Relaxed structures: Pm-3m TmAu(110) on Pm-3m TiRe(110)

3 cells of TmAu(110) on 4 of TiRe(110), with [1-11] along [001]; the film is strained by +1.9% and +1.9% in the plane and −1.8% along its normal. The learned potential PET-MAD placed the film on the substrate, for up to three pairs of terminations. DFT then relaxed up to 6 Å on each side of the interface, with the rest of the substrate held and the rest of the film rigid, and the same atoms of each slab alone.

The interface (15 Au, 24 Re, 24 Ti and 15 Tm atoms), relaxed in r2SCAN+rVV10:
78
Lattice="6.1938 0 0 0 8.7593 0 0 0 38.4" pbc="T T F"
Ti 0.002 2.188 7.454
Ti 3.099 2.188 7.454
Re 1.549 4.374 7.533
Re 4.646 4.374 7.533
Ti 0.002 6.567 7.454
Ti 3.099 6.567 7.454
Re 1.549 8.754 7.533
Re 4.646 8.754 7.533
Re 1.55 2.188 9.588
Re 4.647 2.188 9.588
Ti 0.002 4.378 9.65
Ti 3.099 4.378 9.65
Re 1.55 6.568 9.588
Re 4.647 6.568 9.588
Ti 0.002 8.757 9.65
Ti 3.099 8.757 9.65
Re 1.549 -0.001 11.809
Re 4.646 -0.001 11.809
Ti 3.096 2.19 11.799
Ti 6.193 2.19 11.799
Re 1.549 4.379 11.809
Re 4.646 4.379 11.809
Ti 3.096 6.569 11.799
Ti 6.193 6.569 11.799
Ti 0.001 0.003 13.983
Re 1.547 2.191 13.985
Re 4.645 2.191 13.988
Ti 0.001 4.38 13.987
Ti 3.097 4.379 13.987
Re 1.55 6.568 13.985
Re 4.647 6.568 13.988
Ti 3.097 8.756 13.983
Re 1.55 0.001 16.168
Re 4.646 0 16.174
Ti 3.092 2.187 16.166
Ti 6.19 2.2 16.198
Re 1.55 4.38 16.193
Re 4.647 4.38 16.181
Ti 0.008 6.574 16.166
Ti 3.103 6.56 16.198
Ti 3.086 0.014 18.248
Ti 0.014 8.748 18.247
Ti 3.109 4.293 18.299
Ti 6.189 4.468 18.297
Re 1.44 2.17 18.399
Re 4.646 2.221 18.439
Re 4.65 6.541 18.44
Re 1.663 6.591 18.399
Au 1.555 4.388 20.703
Au 5.942 1.445 20.79
Tm 2.78 1.548 20.824
Tm 0.338 7.228 20.825
Au 3.369 7.332 20.792
Tm 4.656 4.387 20.879
Au 1.563 0.005 23.141
Tm 4.658 0.007 23.179
Tm 0.558 2.907 23.203
Tm 2.567 5.865 23.203
Au 3.609 2.982 23.307
Au 5.714 5.787 23.306
Tm 2.595 1.467 25.628
Au 5.691 1.467 25.628
Au 1.562 4.387 25.628
Tm 4.659 4.387 25.628
Tm 0.53 7.307 25.628
Au 3.627 7.307 25.628
Tm 4.656 0.008 28.14
Tm 0.527 2.928 28.14
Tm 2.592 5.847 28.14
Au 1.559 0.007 28.292
Au 3.624 2.927 28.292
Au 5.688 5.847 28.292
Au 5.685 1.471 30.477
Au 1.556 4.391 30.477
Au 3.621 7.31 30.477
Tm 2.589 1.47 30.739
Tm 4.654 4.39 30.739
Tm 0.524 7.31 30.739

The strained slab of Pm-3m TmAu(110) alone (15 Au and 15 Tm atoms), relaxed in r2SCAN+rVV10:
30
Lattice="6.1938 0 0 0 8.7593 0 0 0 24" pbc="T T F"
Tm 2.602 1.467 7.14
Tm 4.666 4.386 7.14
Tm 0.537 7.306 7.14
Au 5.697 1.467 7.326
Au 1.569 4.386 7.326
Au 3.635 7.306 7.326
Au 1.569 0.007 9.533
Au 3.634 2.927 9.537
Au 5.698 5.846 9.537
Tm 4.667 0.007 9.592
Tm 0.538 2.926 9.592
Tm 2.602 5.846 9.592
Tm 2.604 1.466 11.987
Au 5.701 1.466 11.987
Au 1.572 4.386 11.987
Tm 4.669 4.386 11.987
Tm 0.54 7.306 11.987
Au 3.636 7.306 11.987
Tm 4.666 0.007 14.498
Tm 0.537 2.926 14.498
Tm 2.601 5.846 14.498
Au 1.569 0.006 14.65
Au 3.634 2.926 14.65
Au 5.698 5.846 14.65
Au 5.695 1.47 16.835
Au 1.566 4.39 16.835
Au 3.63 7.309 16.835
Tm 2.599 1.469 17.097
Tm 4.663 4.389 17.097
Tm 0.534 7.309 17.097
